Relaxed structures from a DFT study of an O vacancy near the interface of HfO2/SiO2 on Si(110)

They can include metastable forms and reference structures, such as a clean host or a free molecule. Learned potentials proposed many of the starting structures, and made any amorphous part.

A periodic cell (H8Hf68O259Si244, charge +2), relaxed in HSE06:
579
Lattice="10.8885 11.549 0 -10.8885 11.549 0 -0.6497 0.8591 35.8661" pbc="T T T"
Si 2.391 5.859 0.184
Si 2.397 17.401 0.195
Si -2.877 5.998 0.284
Si 1.163 7.907 0.335
Si -4.187 7.971 0.275
Si 6.708 7.967 0.266
Si -8.337 9.854 0.264
Si 2.533 9.855 0.26
Si -2.993 10.031 0.347
Si 7.899 10.03 0.329
Si -2.872 17.542 0.294
Si 1.177 19.454 0.335
Si -4.128 15.506 0.359
Si 6.762 15.505 0.355
Si 1.109 3.939 0.54
Si -4.393 11.923 0.53
Si 6.498 11.922 0.525
Si -2.788 13.592 0.531
Si 8.105 13.591 0.516
Si -8.305 13.68 0.468
Si 2.584 13.68 0.476
Si -9.653 11.765 0.566
Si 1.227 11.77 0.569
Si 1.108 15.486 0.551
Si 3.921 5.958 2.086
Si 3.925 17.505 2.094
Si -5.588 7.901 2.197
Si 5.3 7.901 2.186
Si -7.002 9.792 2.237
Si 3.884 9.791 2.226
Si -1.558 5.972 2.275
Si -0.18 7.911 2.295
Si -1.568 9.848 2.275
Si -5.545 15.611 2.275
Si 5.348 15.609 2.274
Si -1.554 17.522 2.283
Si -0.173 19.461 2.29
Si -1.563 21.398 2.261
Si -1.452 2.09 2.417
Si -0.199 4.05 2.444
Si -5.714 11.749 2.406
Si 5.176 11.747 2.401
Si -1.456 13.642 2.43
Si -6.963 13.72 2.377
Si 3.928 13.719 2.382
Si -0.124 0.163 2.453
Si -0.131 11.714 2.457
Si -0.199 15.599 2.454
Si 2.582 5.98 4.112
Si 2.584 17.529 4.117
Si -2.89 5.987 4.208
Si -4.276 7.885 4.171
Si 1.181 7.883 4.215
Si 6.611 7.886 4.161
Si -8.327 9.786 4.204
Si -2.904 9.802 4.214
Si 2.559 9.786 4.198
Si 7.986 9.801 4.201
Si -4.255 11.728 4.245
Si 6.633 11.726 4.241
Si -4.236 15.614 4.225
Si 6.654 15.611 4.224
Si -2.889 17.538 4.212
Si 1.183 19.433 4.211
Si 1.2 4.082 4.303
Si -9.646 11.726 4.306
Si 1.241 11.725 4.308
Si -8.355 13.7 4.264
Si -2.913 13.662 4.263
Si 2.535 13.698 4.271
Si 7.976 13.659 4.25
Si 1.203 15.63 4.311
Si -1.539 5.978 6.135
Si 3.905 5.969 6.089
Si -5.615 7.881 6.105
Si 5.27 7.881 6.092
Si -6.958 9.805 6.128
Si -1.537 9.8 6.143
Si 3.926 9.802 6.125
Si -5.617 11.74 6.148
Si 5.268 11.737 6.144
Si -6.961 13.678 6.15
Si -5.612 15.603 6.13
Si 5.275 15.601 6.128
Si -1.536 17.528 6.138
Si 3.908 17.519 6.093
Si -0.158 19.434 6.146
Si -1.538 21.35 6.133
Si -1.531 2.119 6.167
Si -0.178 4.058 6.209
Si -0.159 7.883 6.154
Si -0.177 11.732 6.162
Si 10.71 11.732 6.152
Si -1.528 13.67 6.178
Si 3.925 13.675 6.159
Si -0.175 15.607 6.218
Si -2.911 5.973 8.037
Si -4.286 7.88 8.039
Si 6.6 7.877 8.021
Si 7.962 9.798 8.048
Si -9.67 11.735 8.016
Si 1.216 11.731 8.03
Si -2.908 17.523 8.039
Si 1.196 4.041 8.127
Si 2.566 5.954 8.057
Si 1.217 7.891 8.067
Si -8.314 9.816 8.06
Si -2.92 9.798 8.062
Si 2.569 9.81 8.059
Si -4.259 11.744 8.062
Si 6.617 11.74 8.062
Si -8.326 13.674 8.063
Si -2.894 13.67 8.103
Si 2.559 13.67 8.075
Si 7.984 13.666 8.087
Si -4.257 15.591 8.053
Si 1.2 15.59 8.137
Si 6.626 15.589 8.052
Si 2.566 17.505 8.058
Si 1.221 19.445 8.053
Si -0.203 23.263 9.848
Si -1.489 5.994 9.902
Si 5.235 7.874 9.94
Si -0.195 11.716 9.873
Si -1.48 17.535 9.899
Si -1.501 2.104 9.99
Si 3.905 5.92 10.018
Si -5.66 7.876 9.957
Si -0.145 7.908 9.982
Si -6.984 9.822 10.021
Si -1.544 9.805 9.972
Si 3.891 9.808 10.023
Si -5.626 11.747 9.971
Si 5.239 11.736 9.969
Si -6.998 13.677 10.003
Si -1.487 13.66 10.009
Si 3.87 13.671 10.028
Si -5.586 15.569 9.995
Si 5.285 15.563 9.985
Si 3.901 17.469 10.02
Si -0.146 19.456 9.957
Si -1.548 21.352 9.954
Si -0.185 4.057 10.05
Si -0.168 15.61 10.067
Si -9.767 11.711 11.722
Si -2.844 6.006 11.773
Si -4.231 7.884 11.805
Si 6.691 7.863 11.764
Si 1.105 11.713 11.769
Si -4.226 11.769 11.847
Si -8.512 13.688 11.833
Si -4.029 15.564 11.787
Si 6.834 15.566 11.774
Si -2.8 17.542 11.792
Si 1.231 7.856 11.902
Si -2.889 9.815 11.915
Si 8.008 9.816 11.906
Si 6.618 11.741 11.853
Si 8.054 13.581 11.927
Si 2.354 13.701 11.871
Si 1.248 19.401 11.854
Si 2.533 5.929 11.971
Si -8.371 9.827 11.955
Si 2.512 9.828 11.968
Si -2.777 13.601 11.975
Si 2.538 17.471 11.975
Si 1.04 4.044 12.08
Si 1.021 15.606 12.123
Si -5.519 15.627 13.5
Si 5.366 15.64 13.504
Si -5.726 11.95 13.611
Si 5.119 11.948 13.633
Si -7.043 13.859 13.579
Si 3.832 13.877 13.614
Si -5.537 8.006 13.728
Si 5.371 7.975 13.659
Si -0.176 11.661 13.705
Si -0.147 23.24 13.656
Si -1.628 5.987 13.754
Si 4.061 5.976 13.772
Si -0.11 7.787 13.803
Si -1.468 9.657 13.817
Si -6.827 9.92 13.756
Si 4.064 9.875 13.764
Si -1.6 17.541 13.795
Si 4.063 17.544 13.786
Si -0.069 19.332 13.754
Si -1.411 21.213 13.781
Si -0.511 3.954 14.006
Si 9.189 13.412 14.019
Si -1.672 13.436 14.112
Si -0.442 15.538 14.148
O 1.175 11.711 14.697
O -9.688 11.883 14.652
H -2.576 6.126 14.9
H -5.019 12.136 14.882
H 5.848 12.245 14.869
H -2.581 17.754 14.895
O 6.345 8.267 14.957
O -4.617 8.325 15.057
O -7.606 14.306 15.101
O 3.325 14.325 15.16
O -5.259 15.487 15.171
O 5.664 15.517 15.174
O 0.828 19.442 15.168
O -2.121 20.821 15.233
O 3.492 5.448 15.265
O 0.688 7.857 15.272
O -2.181 9.259 15.263
O 3.516 17.018 15.286
O 3.755 9.572 15.371
O -7.131 9.792 15.384
O -2.68 13.009 15.376
O 8.253 13.024 15.366
O 0.089 4.175 15.606
O 0.264 15.823 15.649
Si -6.783 15.556 15.802
Si 4.146 15.592 15.828
Si 7.293 9.166 15.883
Si -3.621 9.174 15.995
O 6.882 10.734 16.035
O -3.983 10.741 16.235
Si -9.674 11.597 16.221
Si 1.209 11.505 16.281
O 0.369 21.784 16.417
Si 7.622 12.079 16.536
O 0.311 10.191 16.59
Si -3.24 12.137 16.646
Si 0.881 20.248 16.551
Si 0.76 8.631 16.682
O 0.455 1.269 16.945
Si 3.357 9.821 16.893
Si -7.495 9.977 16.924
O 2.668 11.286 16.92
O -8.265 11.417 16.978
O 0.611 12.795 16.983
Si -0.347 4.558 17.056
Si -0.086 16.114 17.184
O 2.352 20.308 17.224
O 7.22 8.495 17.336
O 2.281 8.653 17.258
O -1.902 4.952 17.433
O -3.648 8.376 17.403
O 6.486 12.878 17.43
O -6.842 15.434 17.391
O 4.161 15.526 17.428
O -1.449 16.983 17.364
O 8.774 11.693 17.617
O -2.001 11.774 17.621
O -4.334 12.948 17.552
O -0.107 19.626 17.643
O -0.234 7.976 17.755
O 0.731 5.291 17.945
O -0.391 14.784 18.045
O 1.107 16.873 17.985
O -0.688 3.11 18.104
O 4.489 9.867 18.058
O -6.382 9.977 18.092
Si 0.465 1.882 18.399
Si 0.606 13.576 18.365
O -3.82 17.499 18.626
Si -2.079 3.912 18.669
Si -2.229 17.347 18.703
O 7.363 14.782 18.91
Si 6.509 13.311 18.973
O -9.019 13.915 18.97
O 2.049 13.987 18.981
Si -4.331 13.422 19.104
O -3.668 14.868 19.229
O -1.893 18.917 19.186
Hf -4.043 19.516 19.157
Si -0.395 19.586 19.203
Si -0.543 7.947 19.339
Hf -3.77 8.187 19.318
Hf -7.192 15.307 19.305
Hf 3.729 15.365 19.33
Hf -1.574 11.237 19.444
Si 1.141 5.529 19.536
O -2.011 7.331 19.51
Hf 9.104 11.108 19.462
O -0.133 1.009 19.627
O 2.725 5.515 19.587
Si 4.24 9.551 19.645
O 0.067 12.645 19.615
Si 1.299 17.164 19.589
O 4.791 7.979 19.712
Si -6.491 9.654 19.698
O -3.056 9.905 19.743
O 5.14 13.735 19.713
O -5.929 8.08 19.808
O 7.698 9.692 19.841
O -5.843 13.618 19.773
O 2.893 17.191 19.832
O 7.35 12.315 19.941
O 0.541 6.947 20.026
O -0.458 9.447 20.011
O -3.428 12.393 20.016
O 0.643 18.617 19.951
O -0.5 21.014 19.965
O 2.772 9.903 20.149
O -1.906 16.575 20.086
O -1.895 4.453 20.155
O -7.976 9.938 20.242
O 0.562 4.3 20.414
O 5.173 16.391 20.44
O -5.912 16.47 20.435
O 0.59 16.036 20.489
O -5.419 10.408 20.621
O 5.276 10.253 20.675
Hf -3.93 16.187 20.668
Hf -3.779 4.612 20.986
O -4.064 6.649 20.963
O -4.178 18.337 21.006
Hf -9.3 13.085 21.076
Hf 1.684 13.084 21.065
O -7.884 14.524 21.073
O 3.091 14.566 21.113
Hf 4.573 18.273 21.416
Hf 4.522 6.731 21.463
O 9.03 11.286 21.51
O -1.653 11.406 21.469
Hf 6.94 10.797 21.628
Hf -3.789 11.072 21.649
O 3.251 12.116 21.83
O -7.795 12.134 21.941
Hf -0.779 16.416 21.934
O 3.08 8.016 21.999
O -10.176 11.282 22.024
O 0.807 11.277 22.012
Hf -6.31 13.689 21.985
Hf 4.611 13.711 22.035
O -4.558 14.722 22.013
Hf -0.567 4.315 22.059
O 6.457 14.667 22.142
O -1.325 18.924 22.12
O 3.179 19.582 22.069
Hf -8.364 10.063 22.204
Hf 2.541 10.067 22.164
Hf -0.884 20.943 22.213
O -3.039 9.282 22.348
Hf -0.765 9.588 22.269
O -1.109 7.635 22.424
O -2.539 5.149 22.508
O -2.874 16.621 22.506
O -3.087 20.746 22.532
O -5.297 12.052 22.641
O 0.818 2.424 22.675
O 5.72 12.071 22.668
O -1.62 2.708 22.794
O 3.398 5.623 22.759
Hf -2.971 7.227 22.79
O 1.048 13.769 22.789
O -1.35 14.662 22.821
O 3.504 17.174 22.79
Hf -3.175 18.681 22.834
O 0.977 20.356 22.898
O 0.575 5.485 22.991
O 0.636 17.172 22.972
O -5.154 7.433 23.059
O 5.612 7.428 23.121
O 1.058 8.933 23.066
Hf -0.789 12.578 23.178
Hf 10.115 12.363 23.255
O -2.802 12.678 23.338
Hf 1.758 7.03 23.428
Hf 1.866 18.584 23.464
O -7.157 14.505 23.706
O 3.796 14.483 23.729
Hf -3.327 14.618 23.67
O -7.037 10.035 23.791
O 3.822 10.038 23.776
O -1.191 10.656 23.898
Hf 7.528 14.285 23.907
O -1.083 21.966 23.875
O 8.194 12.342 23.986
O -4.915 16.281 24.441
O 6.018 16.195 24.462
Hf -6.884 16.45 24.521
Hf -5.915 8.492 24.603
O -4.491 10.119 24.613
O 6.287 10.107 24.642
Hf -5.841 11.692 24.599
Hf 4.939 11.651 24.608
Hf 4.05 16.438 24.554
Hf 4.892 8.5 24.677
Hf 1.894 13.894 24.734
O -2.589 6.805 24.766
O 3.314 7.126 24.79
O -4.776 13.445 24.786
Hf -8.923 13.865 24.767
O -2.54 18.28 24.755
O 3.425 18.685 24.834
O -10.59 12.676 24.932
O 6.019 13.378 24.915
O 0.135 12.825 24.98
O 3.103 12.366 25.234
O 2.108 4.283 25.288
O 0.698 6.77 25.337
O -7.672 12.365 25.265
O 2.121 15.867 25.265
Hf 8.289 10.543 25.449
O 0.741 18.396 25.355
Hf -2.579 10.405 25.517
O -2.924 15.114 25.616
O -2.94 3.46 25.716
Hf -3.729 5.437 26.023
O -5.004 7.059 26.002
O -1.052 9.199 25.993
Hf -3.732 17.014 26.032
O -5.03 18.658 26.012
O -1.214 20.732 26.026
Hf -1.055 7.304 26.1
Hf -1.057 18.866 26.123
O -2.058 12.053 26.352
O 9.014 12.009 26.468
O 4.492 9.235 26.614
O -6.285 9.25 26.577
O 3.907 5.442 26.651
O -5.532 11.809 26.652
O 5.152 11.785 26.657
Hf -4.381 13.906 26.729
O 3.896 16.984 26.675
Hf 1.772 5.685 26.826
Hf 6.391 13.897 26.848
Hf 1.751 17.252 26.827
O -9.239 13.609 26.866
O 1.579 13.622 26.873
Hf -0.128 12.118 26.997
O 7.337 9.969 27.12
Hf -10.902 12.069 27.062
O -3.451 9.737 27.174
O -6.428 14.116 27.201
O -2.262 6.093 27.293
O 1.691 10.873 27.347
O 4.392 14.123 27.282
O -2.298 17.71 27.333
O -9.093 10.838 27.38
Hf -7.569 12.365 27.428
Hf 3.203 12.36 27.429
O -4.631 15.838 27.405
O 6.228 15.837 27.444
Hf -6.416 7.369 27.459
Hf 4.456 7.351 27.498
O 0.177 4.666 27.581
O 2.442 7.564 27.601
O 0.139 16.237 27.56
O 2.471 19.124 27.592
O -0.117 7.404 27.965
Hf -5.121 10.211 27.957
Hf 5.676 10.244 27.966
O -0.076 18.947 27.975
Hf 1.081 9.063 28.249
Hf 1.143 20.598 28.291
O -0.533 10.499 28.446
O -0.476 13.347 28.414
Hf -6.449 15.736 28.432
O -0.36 1.76 28.485
O 2.497 4.56 28.472
O 6.832 13.022 28.516
O -4.015 13.234 28.52
Hf 4.376 15.785 28.464
O 2.437 16.121 28.49
O -0.448 22.032 28.498
Hf 1.072 3.065 28.725
Hf 1.01 14.609 28.702
O 5.34 8.52 28.949
Hf -1.106 5.667 28.99
O -5.579 8.536 28.959
O 4.232 11.447 29.035
O -6.547 11.453 29.021
Hf -1.125 17.225 28.997
O -5.963 17.619 29.045
O 4.901 17.652 29.039
O -8.213 13.387 29.251
O 2.583 13.386 29.277
O -2.622 4.613 29.717
O -2.869 11.297 29.656
O -2.636 16.168 29.736
Si -1.387 10.668 29.826
O 8.097 11.257 29.784
Si -1.301 22.202 29.883
O 1.715 8.969 30.047
Si -3.559 12.732 29.971
Si 7.316 12.652 30.01
O 0.211 4.358 30.137
O 0.182 15.891 30.135
O 1.784 20.509 30.08
O -1.639 9.194 30.332
O -6.196 14.865 30.328
O 4.674 14.853 30.328
O -1.516 20.717 30.375
O -1.172 6.76 30.626
Hf -6.762 12.705 30.616
Hf 4.076 12.708 30.612
O -2.521 13.747 30.645
O 8.31 13.743 30.62
Hf -5.535 7.247 30.666
Hf 5.374 7.237 30.657
O -1.169 18.282 30.654
O -0.488 11.53 30.842
O 6.004 12.432 30.911
O -4.841 12.49 30.911
O -0.383 23.058 30.887
O -3.667 7.6 31.015
O -3.649 19.193 30.991
Si -2.72 3.743 31.068
Si -2.705 15.296 31.087
Si -2.103 7.932 31.203
Si -2.08 19.476 31.218
O 3.968 8.393 31.344
O -6.886 8.417 31.43
Si 2.376 8.492 31.47
Si 2.407 20.052 31.522
O 0.448 2.338 31.634
O 0.419 13.874 31.647
Si 0.059 3.914 31.712
Si 0.055 15.457 31.716
Si -5.682 15.604 31.735
Si 5.191 15.603 31.731
O -6.015 17.157 31.725
O 4.837 17.151 31.706
O 1.774 7.052 31.894
O -4.088 15.442 31.892
O 6.788 15.463 31.873
O 1.801 18.609 31.926
O -1.497 4.083 32.095
O -7.563 11.776 32.137
O 3.276 11.793 32.135
Si -0.24 12.458 32.128
O -1.492 15.651 32.12
Si -11.068 12.47 32.153
O 1.988 9.522 32.634
O 1.102 4.679 32.667
O -1.897 8.345 32.748
O 1.117 16.222 32.652
O 1.977 21.094 32.661
O -6.458 14.658 32.82
O 4.427 14.656 32.822
O -1.91 19.871 32.772
O -1.618 12.659 32.938
O 9.311 12.667 32.931
Si 2.262 11.027 33.139
O -9.978 11.843 33.142
O 0.841 11.776 33.091
Si 1.278 6.22 33.18
Si -8.582 11.042 33.161
Si 1.292 17.755 33.191
O -0.196 6.632 33.657
O -0.182 18.169 33.666
Si -1.32 7.689 34.087
Si -1.309 19.221 34.102
O 2.26 6.442 34.466
Si -1.928 12.694 34.517
Si 8.963 12.693 34.506
Si -6.529 14.61 34.456
Si 4.355 14.608 34.458
O 2.271 17.966 34.481
O -8.12 10.924 34.717
O 2.72 10.926 34.697
O -2.487 6.902 34.874
H 5.159 8.79 34.94
O -2.715 11.327 34.908
O 8.163 11.328 34.88
O -2.739 14.036 34.939
O 8.149 14.036 34.92
O -8.072 14.62 34.93
O 2.813 14.618 34.936
O 5.121 15.956 34.95
O -2.465 18.429 34.899
H -5.739 8.8 34.952
O -0.636 8.831 35.004
O -5.85 13.243 35.005
O 5.035 13.239 35.004
O -5.765 15.958 34.95
O -0.625 20.373 35.005
O -0.518 1.226 35.248
O -0.504 12.789 35.231
H -0.487 4.628 35.269
H -0.484 16.175 35.278
